Relaxed surfaces of YNiGa (Pnma)

Miller indices refer to the conventional cell with roughly a = 6.9 Å, b = 4.3 Å, c = 7.3 Å. A slab's termination, or an adsorbate's site, needn't be the most stable one. Unless it was free, the lattice is the bulk crystal's, which may come from another functional.

A (101) slab with C added as an adsorbate (CGa16Ni16Y16), relaxed in RPBE with the first 24 atoms held:
49
Lattice="8.6889 0 0 0 10.1773 0 0 0 23.6037" pbc="T T F"
Y 3.258 9.304 6.541
Y 7.603 9.304 6.541
Y 1.086 4.307 6.618
Y 5.431 4.307 6.618
Ga 3.258 2.204 6.657
Ga 7.603 2.204 6.657
Ni 1.086 7.355 7.089
Ni 5.431 7.355 7.089
Ni 1.086 1.256 7.334
Ni 5.431 1.256 7.334
Ga 3.258 6.358 7.355
Ga 7.603 6.358 7.355
Ni 3.258 4.107 8.493
Ni 7.603 4.107 8.493
Ga 1.086 9.253 8.591
Ga 5.431 9.253 8.591
Ga 1.086 3.123 9.373
Ga 5.431 3.123 9.373
Ni 3.258 8.26 9.386
Ni 7.603 8.26 9.386
Y 3.258 1.024 9.496
Y 7.603 1.024 9.496
Y 1.086 6.229 9.617
Y 5.431 6.229 9.617
Y 7.603 3.926 11.514
Ni 1.059 1.862 11.615
Ni 5.458 1.862 11.615
Y 3.258 3.938 11.569
Y 1.078 9.158 11.616
Y 5.438 9.158 11.616
Ga 7.603 7.031 11.727
Ga 3.258 7.072 11.827
Ga 3.258 1.019 12.486
Ga 7.603 0.962 12.487
Ni 1.072 5.963 12.602
Ni 5.445 5.963 12.602
Ni 7.603 8.846 13.719
Ga 1.153 3.733 13.808
Ga 5.364 3.733 13.808
Ni 3.258 9.127 13.998
Ni 7.603 2.858 14.091
Ni 3.258 2.619 14.354
Ga 1.125 7.909 14.366
Ga 5.391 7.909 14.366
Y 3.258 5.78 14.546
Y 7.603 5.823 14.484
C 3.258 0.723 14.619
Y 0.888 0.818 14.693
Y 5.628 0.818 14.693

A (101) slab with C added as an adsorbate (CGa16Ni16Y16), relaxed in RPBE with the first 24 atoms held:
49
Lattice="8.6889 0 0 0 10.1773 0 0 0 23.6037" pbc="T T F"
Y 3.258 9.304 6.541
Y 7.603 9.304 6.541
Y 1.086 4.307 6.618
Y 5.431 4.307 6.618
Ga 3.258 2.204 6.657
Ga 7.603 2.204 6.657
Ni 1.086 7.355 7.089
Ni 5.431 7.355 7.089
Ni 1.086 1.256 7.334
Ni 5.431 1.256 7.334
Ga 3.258 6.358 7.355
Ga 7.603 6.358 7.355
Ni 3.258 4.107 8.493
Ni 7.603 4.107 8.493
Ga 1.086 9.253 8.591
Ga 5.431 9.253 8.591
Ga 1.086 3.123 9.373
Ga 5.431 3.123 9.373
Ni 3.258 8.26 9.386
Ni 7.603 8.26 9.386
Y 3.258 1.024 9.496
Y 7.603 1.024 9.496
Y 1.086 6.229 9.617
Y 5.431 6.229 9.617
Ni 1.086 1.788 11.593
Y 3.15 3.937 11.551
Y 7.711 3.937 11.551
Y 1.086 9.113 11.626
Y 5.431 9.133 11.617
Ni 5.431 1.962 11.724
Ga 3.244 7.028 11.752
Ga 7.617 7.028 11.752
Ga 3.281 0.94 12.523
Ga 7.58 0.94 12.523
Ni 5.431 6.098 12.542
Ni 1.086 6.069 12.623
Ga 5.431 3.827 13.632
Ni 3.25 8.924 13.771
Ni 7.611 8.924 13.771
Ni 3.271 2.841 14.064
Ni 7.59 2.841 14.064
Ga 1.086 3.898 14.33
Y 1.086 0.876 14.512
Ga 1.086 7.966 14.513
Ga 5.431 8.112 14.483
Y 5.431 0.97 14.588
Y 3.383 5.919 14.638
Y 7.478 5.919 14.638
C 1.086 5.921 14.656

A (101) slab with CH3 added as an adsorbate (CGa16H3Ni16Y16), relaxed in RPBE with the first 24 atoms held:
52
Lattice="8.6889 0 0 0 10.1773 0 0 0 23.6037" pbc="T T F"
Y 3.258 9.304 6.541
Y 7.603 9.304 6.541
Y 1.086 4.307 6.618
Y 5.431 4.307 6.618
Ga 3.258 2.204 6.657
Ga 7.603 2.204 6.657
Ni 1.086 7.355 7.089
Ni 5.431 7.355 7.089
Ni 1.086 1.256 7.334
Ni 5.431 1.256 7.334
Ga 3.258 6.358 7.355
Ga 7.603 6.358 7.355
Ni 3.258 4.107 8.493
Ni 7.603 4.107 8.493
Ga 1.086 9.253 8.591
Ga 5.431 9.253 8.591
Ga 1.086 3.123 9.373
Ga 5.431 3.123 9.373
Ni 3.258 8.26 9.386
Ni 7.603 8.26 9.386
Y 3.258 1.024 9.496
Y 7.603 1.024 9.496
Y 1.086 6.229 9.617
Y 5.431 6.229 9.617
Y 3.258 3.91 11.52
Y 7.603 3.928 11.508
Ni 5.429 1.876 11.65
Y 1.096 9.177 11.622
Y 5.421 9.177 11.623
Ni 1.088 1.876 11.651
Ga 3.258 7.026 11.704
Ga 7.603 7.066 11.759
Ga 3.259 1.009 12.549
Ga 7.602 0.969 12.556
Ni 1.086 6.027 12.584
Ni 5.431 6.028 12.584
Ga 1.132 3.758 13.729
Ga 5.385 3.758 13.727
Ni 3.257 8.834 13.666
Ni 7.602 8.974 13.787
Ni 7.603 2.826 14.128
Ni 3.259 2.754 14.435
Ga 1.055 7.935 14.398
Ga 5.46 7.936 14.4
Y 3.258 5.827 14.471
Y 7.602 5.787 14.491
Y 1.141 0.859 14.638
Y 5.375 0.859 14.638
C 3.257 1.622 16.206
H 3.288 0.501 16.267
H 2.381 1.916 16.824
H 4.097 1.973 16.841

A (101) slab with CH3 added as an adsorbate (CGa16H3Ni16Y16), relaxed in RPBE with the first 24 atoms held:
52
Lattice="8.6889 0 0 0 10.1773 0 0 0 23.6037" pbc="T T F"
Y 3.258 9.304 6.541
Y 7.603 9.304 6.541
Y 1.086 4.307 6.618
Y 5.431 4.307 6.618
Ga 3.258 2.204 6.657
Ga 7.603 2.204 6.657
Ni 1.086 7.355 7.089
Ni 5.431 7.355 7.089
Ni 1.086 1.256 7.334
Ni 5.431 1.256 7.334
Ga 3.258 6.358 7.355
Ga 7.603 6.358 7.355
Ni 3.258 4.107 8.493
Ni 7.603 4.107 8.493
Ga 1.086 9.253 8.591
Ga 5.431 9.253 8.591
Ga 1.086 3.123 9.373
Ga 5.431 3.123 9.373
Ni 3.258 8.26 9.386
Ni 7.603 8.26 9.386
Y 3.258 1.024 9.496
Y 7.603 1.024 9.496
Y 1.086 6.229 9.617
Y 5.431 6.229 9.617
Y 3.259 3.946 11.478
Y 7.602 3.906 11.472
Ni 1.059 1.86 11.6
Ni 5.457 1.859 11.599
Y 1.156 9.173 11.613
Y 5.36 9.173 11.612
Ga 7.603 7.058 11.739
Ga 3.258 7.014 11.819
Ga 7.602 0.893 12.492
Ni 1.08 5.948 12.6
Ni 5.436 5.947 12.599
Ga 3.259 1.143 12.66
Ga 1.107 3.674 13.664
Ga 5.409 3.673 13.667
Ni 7.602 8.862 13.744
Ni 3.258 8.976 13.775
Ni 7.602 2.757 14.068
Ga 1.118 7.873 14.38
Ga 5.396 7.872 14.379
Y 7.602 5.775 14.458
Y 1.05 0.788 14.589
Y 5.466 0.788 14.59
Ni 3.257 2.908 14.62
Y 3.258 5.71 14.62
C 3.249 3.885 16.43
H 2.351 4.486 16.71
H 4.148 4.48 16.718
H 3.242 3.05 17.149
